Relaxed structures from a DFT study of C on As's site at the antiphase boundary on (110) in GaAs (F-43m); after sliding sideways from the ideal structure

They can include metastable forms, forms that only their symmetry keeps from distorting, and reference structures, such as a clean host or a free molecule. Many lattices were held, and may come from another functional. Learned potentials proposed many of the starting structures, and made any amorphous part.

A periodic cell with the fault and a point defect at one site (107 As, 1 C and 108 Ga atoms, charge -1), relaxed in r2SCAN:
216
Lattice="0 11.3437 0 -12.0318 0 0 0 0 36.1827" pbc="T T T"
Ga -6.015 2.99 1.003
Ga -2.009 2.991 1.003
As -8.024 4.403 0.985
As -4.012 4.421 0.988
As 0.001 4.403 0.985
Ga -6.028 8.645 1.007
Ga -1.996 8.645 1.007
Ga -10.027 8.65 0.994
As -8.024 10.072 0.978
As -4.012 10.06 0.984
As 0.001 10.072 0.978
Ga -10.027 2.982 1.059
Ga -12.014 0.15 2.982
Ga -8.043 0.15 2.982
Ga -4.012 0.17 2.967
As -6.026 1.571 3.006
As -1.998 1.571 3.005
Ga -12.009 5.78 3.019
Ga -8.047 5.78 3.019
Ga -4.012 5.852 2.997
As -10.028 7.233 3.007
As -6.049 7.24 3.032
As -1.976 7.24 3.033
As -10.028 1.579 3.089
Ga -6.028 3.017 5.023
Ga -1.996 3.017 5.022
As -11.969 4.339 5.006
As -8.086 4.339 5.006
As -4.012 4.419 4.969
Ga -10.028 8.712 4.984
Ga -6.05 8.737 5.012
Ga -1.975 8.737 5.012
As -4.012 10.105 4.96
As -11.999 10.163 5.023
As -8.058 10.163 5.023
Ga -10.027 2.758 5.327
As -10.028 7.169 6.938
As -6.025 7.182 6.938
As -1.999 7.182 6.939
Ga -4.012 0.064 7.042
C -10.028 1.533 6.986
As -6.095 1.467 6.955
As -1.929 1.467 6.955
Ga -8.021 5.711 7.038
Ga -4.012 5.736 7.044
Ga -0.002 5.711 7.038
Ga -11.684 0.284 7.052
Ga -8.373 0.284 7.052
As -10.028 2.595 8.736
Ga -11.987 4.153 8.877
Ga -8.069 4.153 8.877
Ga -4.012 4.222 8.923
Ga -4.012 9.896 8.921
Ga -11.971 9.979 8.855
Ga -8.084 9.979 8.855
As -6.018 2.771 9.026
As -2.006 2.77 9.026
As -10.028 8.438 9.034
As -6.061 8.495 9.002
As -1.962 8.494 9.002
Ga -10.027 1.254 10.869
Ga -6.051 6.928 10.948
Ga -1.972 6.927 10.948
Ga -6.022 1.247 10.984
Ga -2.001 1.247 10.984
As -12.016 5.47 10.981
As -8.039 5.471 10.981
As -4.012 5.543 10.998
Ga -10.028 6.902 10.979
As -12.029 11.179 11.012
As -8.026 11.179 11.012
As -4.012 11.182 11.021
As -10.027 2.674 12.925
As -6.013 2.692 12.989
As -2.01 2.692 12.989
Ga -12.026 4.099 13.001
Ga -8.028 4.099 13
Ga -4.011 4.122 12.998
As -10.027 8.348 12.987
As -6.026 8.344 12.98
As -1.996 8.344 12.98
Ga -12.03 9.774 13.007
Ga -8.024 9.774 13.007
Ga -4.011 9.758 13.003
Ga -10.027 1.267 14.958
Ga -6.012 1.265 14.995
Ga -2.01 1.265 14.995
As -12.029 5.513 15.013
As -8.024 5.512 15.013
As -4.011 5.519 15.019
Ga -10.026 6.936 15
Ga -6.02 6.933 14.996
Ga -2.002 6.933 14.995
As -8.021 11.191 15.013
As -4.011 11.179 15.013
As -0.001 11.191 15.013
As -10.027 2.673 16.998
As -6.015 2.677 17.02
As -2.006 2.676 17.02
Ga -12.03 4.096 17.011
Ga -8.023 4.096 17.011
Ga -4.01 4.099 17.016
As -2.003 8.35 17.017
As -10.026 8.352 17.021
As -6.018 8.351 17.017
Ga -8.022 9.776 17.014
Ga -4.01 9.769 17.016
Ga 0.001 9.775 17.014
Ga -10.026 1.263 19.02
Ga -6.015 1.262 19.033
Ga -2.005 1.262 19.034
As -12.03 5.511 19.022
As -8.022 5.511 19.022
As -4.01 5.515 19.025
Ga -10.026 6.934 19.032
Ga -6.017 6.934 19.03
Ga -2.003 6.933 19.031
As -8.02 11.186 19.025
As -4.01 11.184 19.026
As 0.001 11.186 19.025
As -10.026 2.676 21.049
Ga -8.021 4.097 21.025
Ga -4.01 4.099 21.027
Ga 0.001 4.097 21.025
Ga -12.03 9.77 21.026
Ga -8.021 9.77 21.027
Ga -4.01 9.768 21.027
As -6.015 2.677 21.056
As -2.005 2.677 21.056
As -10.026 8.348 21.056
As -6.016 8.348 21.055
As -2.004 8.348 21.055
As -8.021 5.494 23.038
As -4.01 5.496 23.038
As 0.001 5.494 23.038
As -8.021 11.168 23.038
As -4.01 11.166 23.038
As 0.001 11.167 23.038
Ga -10.026 1.239 23.057
Ga -6.015 1.238 23.06
Ga -2.004 1.238 23.06
Ga -10.026 6.909 23.061
Ga -6.016 6.909 23.06
Ga -2.003 6.91 23.06
As -10.026 2.753 25.037
As -6.015 2.752 25.036
As -2.005 2.753 25.037
As -10.026 8.425 25.037
As -6.016 8.425 25.036
As -2.004 8.425 25.037
Ga -8.021 4.212 25.141
Ga -4.01 4.213 25.141
Ga 0 4.212 25.142
Ga -8.021 9.885 25.141
Ga -4.01 9.884 25.141
Ga 0.001 9.885 25.142
Ga -8.021 0.035 27.041
Ga -4.011 0.034 27.041
Ga 0 0.036 27.041
Ga -8.021 5.706 27.041
Ga -4.011 5.707 27.041
Ga 0 5.707 27.042
As -10.026 1.495 27.147
As -6.015 1.494 27.145
As -2.006 1.495 27.145
As -10.026 7.166 27.144
As -6.016 7.166 27.145
As -2.005 7.166 27.145
Ga -10.026 3.009 29.129
Ga -6.016 3.01 29.123
Ga -2.006 3.01 29.122
As -8.021 4.424 29.144
As -4.011 4.425 29.143
As 0 4.423 29.144
Ga -10.026 8.681 29.122
Ga -6.017 8.681 29.123
Ga -2.005 8.681 29.123
As -8.022 10.096 29.143
As -4.011 10.094 29.143
As 0.001 10.096 29.143
As -10.027 1.572 31.136
As -6.016 1.57 31.125
As -2.006 1.57 31.124
As -10.027 7.242 31.125
As -6.018 7.242 31.127
As -2.004 7.242 31.127
Ga -4.011 0.149 31.155
Ga -8.022 0.151 31.156
Ga 0 0.15 31.155
Ga -8.022 5.819 31.159
Ga -4.011 5.822 31.157
Ga 0 5.819 31.158
Ga -10.027 8.659 33.147
Ga -10.027 2.981 33.17
Ga -6.015 2.981 33.152
Ga -2.007 2.981 33.151
As -8.022 4.401 33.159
As -4.011 4.404 33.155
As -0.001 4.402 33.158
Ga -6.019 8.658 33.151
Ga -2.004 8.658 33.151
As -8.023 10.081 33.157
As -4.011 10.075 33.155
As 0 10.081 33.156
Ga -4.011 0.139 35.169
Ga -8.024 0.151 35.17
Ga 0.001 0.15 35.17
As -10.028 1.574 35.195
As -6.014 1.568 35.165
As -2.01 1.569 35.164
Ga -8.024 5.817 35.168
Ga -4.012 5.82 35.164
Ga 0.001 5.817 35.168
As -10.028 7.239 35.154
As -6.019 7.238 35.161
As -2.004 7.239 35.161

A periodic cell with the fault and a point defect at one site (107 As, 1 C and 108 Ga atoms, charge -1), relaxed in r2SCAN:
216
Lattice="0 11.3437 0 -12.0318 0 0 0 0 36.1827" pbc="T T T"
Ga -10.049 2.995 0.997
Ga -6.017 3.008 0.986
Ga -1.985 2.995 0.997
As -8.03 4.412 0.98
As -4.004 4.412 0.98
Ga -10.051 8.628 1.027
Ga -1.982 8.628 1.027
Ga -6.017 8.698 1.009
As -8.053 10.086 1.007
As -3.98 10.086 1.007
As -0.001 10.075 0.978
As -0.001 4.428 1.067
Ga -8.056 0.21 2.991
Ga -3.978 0.211 2.991
Ga -0.001 0.177 2.96
As -10.067 1.64 3.043
As -6.017 1.585 2.991
As -1.966 1.64 3.043
Ga -8.03 5.843 2.988
Ga -4.004 5.843 2.988
As -10.084 7.178 3.028
As -1.949 7.178 3.028
As -6.017 7.253 2.992
Ga -0.001 5.607 3.291
As -8.093 4.402 4.949
As -3.941 4.402 4.949
C -0.001 4.421 4.943
Ga -6.017 3.039 4.981
Ga -10.351 3.253 4.964
Ga -1.683 3.253 4.964
Ga -10.029 8.677 4.976
Ga -6.017 8.713 4.976
Ga -2.005 8.677 4.976
As -8.034 10.108 4.955
As -4 10.108 4.955
As -0.001 10.1 4.954
Ga -0.001 5.475 6.706
As -6.017 1.502 6.935
As -10.069 1.585 6.879
As -1.965 1.585 6.879
As -10.071 7.105 6.887
As -1.963 7.105 6.887
As -6.017 7.173 6.924
Ga -8.071 0.101 7.014
Ga -3.964 0.101 7.014
Ga -0.001 0.079 7.035
Ga -8.029 5.723 7.011
Ga -4.005 5.723 7.011
Ga -0.001 4.227 8.816
Ga -8.03 4.22 8.908
Ga -4.005 4.22 8.908
Ga -8.059 9.894 8.883
Ga -3.975 9.894 8.883
Ga -0.001 9.879 8.895
As -10.037 2.763 9.027
As -6.017 2.768 9.032
As -1.997 2.763 9.027
As -10.048 8.394 8.984
As -1.986 8.394 8.984
As -6.017 8.468 9.002
Ga -10.029 1.234 10.978
Ga -6.017 1.225 10.975
Ga -2.005 1.234 10.978
As -8.018 5.509 11.011
As -4.017 5.509 11.011
As -0.001 5.496 10.953
Ga -10.033 6.91 10.972
Ga -6.017 6.934 10.972
Ga -2.002 6.91 10.972
As -8.03 11.157 11.007
As -4.005 11.157 11.007
As -0.001 11.159 11.009
As -10.027 2.678 12.985
As -6.017 2.669 12.987
As -2.007 2.678 12.985
Ga -8.019 4.098 13.007
Ga -4.015 4.098 13.007
Ga -0.001 4.1 12.971
As -10.03 8.344 12.988
As -6.017 8.35 12.997
As -2.004 8.344 12.988
Ga -8.025 9.765 13.013
Ga -4.009 9.765 13.013
Ga -0.001 9.767 13.014
Ga -10.028 1.264 15.002
Ga -6.017 1.258 15.004
Ga -2.005 1.264 15.002
As -8.021 5.508 15.021
As -4.012 5.508 15.021
As -0.001 5.506 14.998
Ga -10.028 6.927 15
Ga -6.017 6.929 15.006
Ga -2.005 6.927 15
As -8.024 11.184 15.02
As -4.009 11.184 15.02
As -0.001 11.186 15.021
As -10.027 2.675 17.026
As -6.016 2.673 17.027
As -2.005 2.675 17.026
Ga -8.021 4.095 17.024
Ga -4.011 4.095 17.024
Ga 0 4.097 17.01
As -10.028 8.344 17.022
As -6.016 8.347 17.026
As -2.005 8.344 17.022
Ga -8.024 9.768 17.021
Ga -4.009 9.768 17.021
Ga -0.001 9.768 17.021
Ga -10.028 1.26 19.04
Ga -6.016 1.258 19.04
Ga -2.005 1.26 19.04
As -8.021 5.512 19.032
As -4.011 5.512 19.032
As 0 5.51 19.024
Ga -10.027 6.931 19.039
Ga -6.016 6.933 19.041
Ga -2.005 6.931 19.039
As -8.022 11.182 19.031
As -4.01 11.182 19.031
As 0 11.181 19.031
Ga -8.021 4.096 21.034
Ga -4.011 4.096 21.035
Ga 0 4.096 21.031
Ga -8.022 9.767 21.035
Ga -4.01 9.767 21.035
Ga 0 9.767 21.035
As -10.027 2.675 21.062
As -6.016 2.674 21.062
As -2.005 2.675 21.062
As -10.027 8.346 21.062
As -6.016 8.348 21.063
As -2.005 8.346 21.062
As -8.021 5.494 23.045
As -4.011 5.494 23.045
As 0 5.493 23.045
As -8.022 11.166 23.045
As -4.01 11.166 23.045
As 0 11.165 23.045
Ga -10.027 1.237 23.068
Ga -6.016 1.236 23.068
Ga -2.004 1.237 23.068
Ga -10.027 6.908 23.068
Ga -6.016 6.909 23.068
Ga -2.005 6.908 23.068
As -10.026 2.753 25.043
As -6.016 2.752 25.043
As -2.005 2.753 25.043
As -10.027 8.424 25.044
As -6.016 8.425 25.043
As -2.005 8.424 25.044
Ga -8.021 4.212 25.15
Ga -4.011 4.212 25.15
Ga -8.022 9.884 25.15
Ga -4.01 9.884 25.15
Ga 0 9.884 25.15
Ga 0 4.213 25.153
Ga -8.022 0.035 27.05
Ga -4.009 0.035 27.05
Ga 0 0.036 27.048
Ga -8.02 5.707 27.048
Ga -4.011 5.708 27.048
Ga 0 5.707 27.055
As -10.027 1.496 27.152
As -6.016 1.493 27.151
As -2.005 1.496 27.152
As -10.026 7.166 27.153
As -6.016 7.168 27.151
As -2.005 7.166 27.153
Ga -10.027 3.013 29.13
Ga -6.016 3.01 29.129
Ga -2.005 3.013 29.13
As -8.02 4.425 29.149
As -4.011 4.425 29.149
Ga -10.027 8.681 29.132
Ga -6.016 8.684 29.13
Ga -2.005 8.681 29.132
As 0 10.097 29.149
As 0 4.428 29.161
As -8.022 10.097 29.152
As -4.009 10.097 29.152
As -10.027 1.577 31.132
As -6.016 1.571 31.13
As -2.005 1.577 31.132
As -10.026 7.241 31.134
As -6.016 7.244 31.13
As -2.006 7.241 31.134
Ga -8.024 0.154 31.164
Ga -4.008 0.154 31.164
Ga 0 0.155 31.16
Ga -8.019 5.822 31.163
Ga -4.012 5.822 31.163
Ga 0 5.821 31.183
Ga -10.028 2.993 33.159
Ga -6.016 2.98 33.159
Ga -2.004 2.993 33.159
As -8.018 4.409 33.164
As -4.015 4.409 33.164
As 0 4.415 33.195
Ga -10.028 8.659 33.157
Ga -6.016 8.662 33.153
Ga -2.004 8.659 33.157
As -8.023 10.079 33.162
As -4.009 10.079 33.162
As 0 10.079 33.155
Ga -8.033 0.144 35.178
Ga -4 0.144 35.178
Ga 0 0.149 35.164
As -10.029 1.573 35.162
As -6.016 1.559 35.168
As -2.003 1.573 35.162
Ga -8.018 5.83 35.174
Ga -4.015 5.83 35.173
Ga 0 5.823 35.229
As -10.028 7.244 35.168
As -2.005 7.244 35.168
As -6.016 7.263 35.171

A periodic cell with the fault and a point defect at one site (107 As, 1 C and 108 Ga atoms, charge -1), relaxed in r2SCAN:
216
Lattice="0 11.3437 0 -12.0318 0 0 0 0 36.1827" pbc="T T T"
Ga -6.027 3.01 1
Ga -1.997 3.011 0.999
As -11.975 4.346 1
As -8.08 4.346 1
As -4.012 4.418 0.967
Ga -10.028 8.696 0.976
Ga -6.054 8.725 1.007
Ga -1.969 8.724 1.007
As -4.011 10.095 0.966
As -11.993 10.161 1.024
As -8.062 10.16 1.024
Ga -10.027 2.777 1.293
Ga -4.011 0.19 2.948
Ga -11.707 0.406 2.952
Ga -8.347 0.405 2.952
C -10.027 1.587 2.966
As -6.087 1.558 2.976
As -1.935 1.558 2.975
Ga -12.03 5.818 2.951
Ga -8.024 5.819 2.951
Ga -4.011 5.856 2.951
As -10.027 7.25 2.976
As -6.03 7.258 2.979
As -1.993 7.257 2.979
Ga -10.026 2.792 4.628
Ga -6.026 3.031 4.937
Ga -1.996 3.03 4.937
As -11.971 4.355 4.903
As -8.082 4.356 4.903
As -4.01 4.431 4.937
Ga -6.052 8.749 4.933
Ga -1.969 8.749 4.932
As -4.01 10.114 4.936
As -11.991 10.177 4.88
As -8.063 10.176 4.879
Ga -10.027 8.717 4.962
As -10.026 1.488 6.844
As -6.025 1.499 6.915
As -1.997 1.499 6.916
As -10.026 7.165 6.912
As -6.042 7.178 6.885
As -1.978 7.178 6.885
Ga -12.014 0.035 7.015
Ga -8.039 0.034 7.014
Ga -4.011 0.057 7.027
Ga -12.008 5.679 6.985
Ga -8.043 5.679 6.985
Ga -4.01 5.748 7.003
Ga -8.022 4.209 8.899
Ga -4.011 4.233 8.9
Ga 0 4.209 8.899
Ga -8.019 9.879 8.905
Ga -4.01 9.871 8.899
Ga -0.002 9.879 8.905
As -10.026 2.748 8.963
As -6.011 2.762 9.017
As -2.011 2.762 9.017
As -10.026 8.42 9.021
As -6.022 8.413 9.01
As -1.998 8.412 9.01
Ga -10.027 1.239 10.95
Ga -6.012 1.236 10.98
Ga -2.009 1.236 10.98
As -12.029 5.487 11.01
As -8.024 5.487 11.011
As -4.011 5.493 11.02
Ga -10.027 6.904 10.985
Ga -6.019 6.901 10.982
Ga -2.003 6.901 10.981
As -8.021 11.168 11.008
As -4.011 11.157 11.009
As -0.001 11.167 11.009
As -10.027 2.667 12.978
As -6.015 2.669 12.996
As -2.006 2.669 12.996
Ga -8.023 4.088 13.014
Ga -4.011 4.089 13.02
Ga 0.001 4.088 13.014
As -10.027 8.345 12.994
As -6.019 8.344 12.991
As -2.003 8.344 12.991
Ga -8.023 9.769 13.014
Ga -4.011 9.762 13.016
Ga 0.001 9.768 13.014
Ga -10.026 1.256 15.001
Ga -6.016 1.255 15.011
Ga -2.006 1.255 15.011
As -8.022 5.506 15.023
As -4.011 5.509 15.026
As 0.001 5.507 15.022
Ga -10.026 6.929 15.009
Ga -6.018 6.928 15.007
Ga -2.004 6.928 15.007
As -8.021 11.179 15.026
As -4.011 11.177 15.026
As 0 11.18 15.025
As -10.027 2.671 17.025
As -6.016 2.672 17.031
As -2.005 2.672 17.031
Ga -8.022 4.093 17.028
Ga -4.011 4.094 17.029
Ga 0 4.094 17.027
As -10.027 8.343 17.031
As -6.017 8.343 17.03
As -2.005 8.343 17.029
Ga -8.022 9.765 17.029
Ga -4.011 9.764 17.029
Ga 0 9.765 17.028
Ga -10.026 1.258 19.044
Ga -6.016 1.258 19.047
Ga -2.006 1.258 19.047
As -8.021 5.508 19.036
As -4.011 5.509 19.037
As 0 5.508 19.036
Ga -10.026 6.929 19.047
Ga -6.016 6.93 19.047
Ga -2.005 6.929 19.047
As -8.021 11.181 19.036
As -4.011 11.18 19.036
As 0 11.181 19.036
Ga -8.021 4.094 21.041
Ga -4.011 4.094 21.041
Ga 0 4.094 21.041
Ga -8.021 9.767 21.041
Ga -4.011 9.766 21.041
Ga 0 9.767 21.041
As -10.027 2.673 21.067
As -6.016 2.673 21.068
As -2.005 2.673 21.068
As -10.026 8.345 21.067
As -6.016 8.345 21.068
As -2.005 8.345 21.067
Ga -10.027 1.236 23.077
Ga -6.016 1.235 23.076
Ga -2.005 1.236 23.075
As -8.022 5.492 23.051
As -4.01 5.494 23.05
As 0 5.492 23.051
Ga -10.027 6.907 23.074
Ga -6.017 6.907 23.076
Ga -2.004 6.907 23.075
As -8.022 11.165 23.051
As -4.01 11.164 23.051
As 0 11.165 23.05
As -6.016 2.753 25.048
As -2.006 2.752 25.048
As -10.027 8.423 25.048
As -6.017 8.423 25.049
As -2.005 8.423 25.049
As -10.027 2.751 25.054
Ga -8.022 4.212 25.157
Ga -4.01 4.213 25.156
Ga 0 4.212 25.158
Ga -8.022 9.883 25.156
Ga -4.011 9.882 25.156
Ga 0 9.884 25.156
Ga -8.022 0.036 27.054
Ga -4.011 0.035 27.054
Ga 0 0.037 27.054
Ga -8.022 5.706 27.057
Ga -4.011 5.708 27.056
Ga 0 5.707 27.057
As -10.027 1.495 27.166
As -6.016 1.494 27.156
As -2.006 1.494 27.156
As -10.027 7.167 27.157
As -6.017 7.167 27.159
As -2.005 7.167 27.159
Ga -6.015 3.009 29.136
Ga -2.008 3.01 29.136
Ga -10.027 8.688 29.133
Ga -6.019 8.685 29.138
Ga -2.004 8.686 29.138
Ga -10.027 3.009 29.154
As -8.021 4.422 29.157
As -4.011 4.426 29.155
As -0.001 4.423 29.157
As -8.022 10.103 29.156
As -4.012 10.097 29.154
As 0 10.103 29.156
As -6.013 1.575 31.139
As -2.01 1.575 31.139
As -10.027 7.245 31.129
As -6.019 7.245 31.137
As -2.004 7.245 31.137
Ga -4.011 0.147 31.171
Ga -8.023 0.159 31.171
Ga 0 0.159 31.171
As -10.027 1.58 31.169
Ga -8.024 5.824 31.168
Ga -4.011 5.828 31.166
Ga 0.001 5.824 31.168
Ga -10.028 2.992 33.215
Ga -6.013 2.999 33.163
Ga -2.01 2.998 33.163
As -8.023 4.411 33.168
As -4.012 4.431 33.173
As 0 4.411 33.167
Ga -10.028 8.66 33.153
Ga -6.028 8.655 33.167
Ga -1.996 8.655 33.167
As -8.024 10.082 33.162
As -4.012 10.069 33.168
As 0.001 10.082 33.162
Ga -12.013 0.159 35.168
Ga -8.043 0.159 35.168
Ga -4.012 0.173 35.157
As -10.028 1.592 35.244
As -6.025 1.579 35.163
As -1.999 1.579 35.163
Ga -12.009 5.796 35.197
Ga -8.047 5.796 35.197
Ga -4.013 5.865 35.182
As -10.028 7.246 35.163
As -6.049 7.255 35.192
As -1.976 7.255 35.192

A periodic cell with the fault and a point defect at one site (107 As, 1 C and 108 Ga atoms, charge -1), relaxed in r2SCAN:
216
Lattice="0 11.3437 0 -12.0318 0 0 0 0 36.1827" pbc="T T T"
As -0.001 10.091 0.95
Ga -6.017 3.028 0.963
Ga -10.352 3.242 0.96
Ga -1.683 3.242 0.96
As -8.092 4.397 0.951
As -3.942 4.398 0.951
C -0.002 4.422 0.953
Ga -10.03 8.659 0.963
Ga -6.017 8.697 0.963
Ga -2.004 8.659 0.963
As -8.035 10.098 0.951
As -3.999 10.098 0.951
Ga -0.001 5.606 2.62
Ga -8.059 0.219 2.908
Ga -3.974 0.219 2.908
Ga -0.001 0.188 2.936
As -10.067 1.654 2.905
As -1.966 1.654 2.906
Ga -8.031 5.849 2.913
Ga -4.002 5.849 2.913
As -10.086 7.181 2.926
As -1.946 7.181 2.926
As -6.017 1.589 2.962
As -6.017 7.256 2.962
As 0 4.443 4.84
Ga -10.047 3.019 4.942
Ga -1.986 3.019 4.943
As -8.03 4.431 4.923
As -4.003 4.432 4.923
Ga -10.052 8.654 4.911
Ga -6.016 8.728 4.928
Ga -1.98 8.654 4.911
As -8.055 10.107 4.894
As -3.977 10.107 4.894
As 0 10.097 4.923
Ga -6.016 3.034 4.952
As -10.027 1.494 6.916
As -6.016 1.483 6.907
As -2.004 1.494 6.916
As -10.026 7.163 6.91
As -6.016 7.189 6.906
As -2.006 7.164 6.91
Ga -8.031 0.027 7.005
Ga -4.001 0.027 7.005
Ga 0 0.034 7.02
Ga -8.014 5.716 7.012
Ga -4.018 5.716 7.012
Ga 0 5.704 6.957
Ga -8.015 4.211 8.906
Ga -4.016 4.211 8.906
Ga 0 4.211 8.873
Ga -8.022 9.88 8.908
Ga -4.009 9.88 8.908
Ga 0 9.879 8.913
As -6.015 2.741 9.017
As -10.025 2.754 9.019
As -2.006 2.755 9.019
As -10.027 8.42 9.019
As -6.016 8.425 9.025
As -2.004 8.42 9.019
Ga -10.026 1.236 10.988
Ga -6.016 1.23 10.989
Ga -2.005 1.236 10.988
As -8.02 5.487 11.018
As -4.011 5.487 11.018
As 0 5.486 10.996
Ga -10.027 6.901 10.985
Ga -6.015 6.902 10.99
Ga -2.004 6.901 10.985
As -8.023 11.162 11.016
As -4.008 11.162 11.016
As 0 11.164 11.019
As -10.026 2.67 13
As -6.015 2.668 13
As -2.004 2.67 13.001
Ga -8.02 4.089 13.024
Ga -4.01 4.089 13.024
Ga 0.001 4.092 13.011
As -10.027 8.339 12.997
As -6.015 8.342 13
As -2.004 8.339 12.997
Ga -8.023 9.761 13.021
Ga -4.008 9.761 13.021
Ga 0 9.762 13.023
Ga -10.026 1.254 15.017
Ga -6.015 1.252 15.016
Ga -2.004 1.254 15.017
As -8.02 5.505 15.031
As -4.011 5.505 15.031
As 0.001 5.505 15.024
Ga -10.026 6.925 15.015
Ga -6.015 6.927 15.017
Ga -2.005 6.925 15.015
As -8.021 11.176 15.029
As -4.009 11.176 15.029
As 0.001 11.177 15.031
As -10.026 2.67 17.036
As -6.015 2.669 17.036
As -2.004 2.67 17.036
Ga -8.02 4.091 17.035
Ga -4.01 4.091 17.035
Ga 0.001 4.092 17.032
As -10.026 8.34 17.036
As -6.015 8.342 17.036
As -2.004 8.34 17.036
Ga -8.021 9.763 17.035
Ga -4.009 9.763 17.035
Ga 0.001 9.763 17.035
As -8.02 5.507 19.042
As -4.01 5.507 19.042
As 0.001 5.506 19.042
As -8.021 11.179 19.042
As -4.009 11.179 19.042
As 0.001 11.179 19.041
Ga -10.026 1.257 19.054
Ga -6.015 1.256 19.054
Ga -2.004 1.257 19.054
Ga -10.026 6.927 19.054
Ga -6.015 6.928 19.054
Ga -2.004 6.927 19.054
Ga -8.02 4.093 21.048
Ga -4.01 4.093 21.048
Ga -8.021 9.764 21.048
Ga -4.009 9.764 21.048
Ga 0.001 9.764 21.047
As -10.026 2.672 21.073
As -6.015 2.671 21.073
As -2.005 2.672 21.073
Ga 0.001 4.094 21.051
As -10.026 8.343 21.073
As -6.015 8.344 21.073
As -2.004 8.343 21.073
Ga -10.027 1.234 23.082
Ga -6.015 1.232 23.082
Ga -2.004 1.234 23.082
As -8.02 5.493 23.056
As -4.01 5.493 23.056
As 0.001 5.491 23.063
Ga -10.027 6.906 23.083
Ga -6.015 6.908 23.082
Ga -2.004 6.906 23.083
As -8.022 11.163 23.056
As -4.009 11.163 23.056
As 0.001 11.162 23.055
As -10.026 2.752 25.053
As -6.016 2.75 25.052
As -2.005 2.752 25.053
As -10.027 8.421 25.057
As -6.015 8.425 25.054
As -2.004 8.422 25.057
Ga -8.02 4.211 25.162
Ga -4.011 4.211 25.162
Ga 0 4.211 25.175
Ga -8.023 9.883 25.165
Ga -4.008 9.883 25.165
Ga 0 9.883 25.163
Ga -8.024 0.037 27.063
Ga -4.008 0.038 27.063
Ga 0 0.041 27.059
Ga -8.019 5.705 27.062
Ga -4.012 5.705 27.061
Ga 0 5.703 27.083
As -10.027 1.501 27.163
As -6.016 1.493 27.161
As -2.005 1.501 27.163
As -10.025 7.163 27.166
As -6.016 7.166 27.162
As -2.006 7.163 27.166
Ga -10.028 3.019 29.144
Ga -6.016 3.007 29.144
Ga -2.004 3.019 29.144
Ga -10.028 8.684 29.143
Ga -6.016 8.687 29.139
Ga -2.004 8.684 29.143
As -8.017 4.429 29.163
As -4.015 4.429 29.163
As 0 4.434 29.195
As -8.023 10.097 29.16
As -4.009 10.097 29.16
As 0 10.098 29.153
As -10.029 1.576 31.135
As -6.016 1.562 31.142
As -2.004 1.576 31.135
As -10.028 7.248 31.144
As -2.005 7.248 31.144
As -6.016 7.268 31.149
Ga -8.032 0.148 31.179
Ga -4 0.148 31.178
Ga 0 0.153 31.165
Ga -8.018 5.836 31.175
Ga -4.015 5.836 31.175
Ga 0 5.829 31.23
Ga -6.017 3.013 33.144
Ga -10.048 2.999 33.155
Ga -1.985 2.999 33.156
As -8.03 4.417 33.163
As -4.004 4.417 33.163
As -0.001 4.43 33.248
Ga -10.052 8.634 33.188
Ga -1.982 8.634 33.188
Ga -6.017 8.705 33.171
As -8.054 10.092 33.191
As -3.98 10.093 33.191
As -0.001 10.083 33.162
Ga -0.001 0.189 35.146
As -6.017 1.592 35.147
Ga -8.058 0.219 35.175
Ga -3.975 0.219 35.175
As -10.068 1.654 35.202
As -1.966 1.654 35.202
Ga -8.031 5.848 35.172
Ga -4.003 5.848 35.172
As -10.086 7.183 35.185
As -1.948 7.184 35.185
As -6.017 7.258 35.15
Ga -0.001 5.608 35.471
